Relaxed structures from a DFT study of a free-standing (100) film of 6 cation layers cut from rock salt (Fm-3m) ZnO; bare

They can include metastable forms, forms that only their symmetry keeps from distorting, and reference structures, such as a clean host or a free molecule. Many lattices were held, and may come from another functional. Learned potentials proposed many of the starting structures, and made any amorphous part.

A film (6 O and 6 Zn atoms), relaxed in r2SCAN+rVV10:
12
Lattice="3.0118 0 0 0 3.0118 0 0 0 24.7" pbc="T T F"
O 0.012 0.027 7.007
Zn 1.518 1.533 7.054
Zn 0.011 0.027 9.146
O 1.518 1.533 9.16
O 0.013 0.026 11.282
Zn 1.519 1.532 11.288
Zn 0.013 0.026 13.413
O 1.519 1.532 13.418
O 0.012 0.026 15.54
Zn 1.518 1.532 15.554
Zn 0.012 0.025 17.646
O 1.518 1.532 17.693
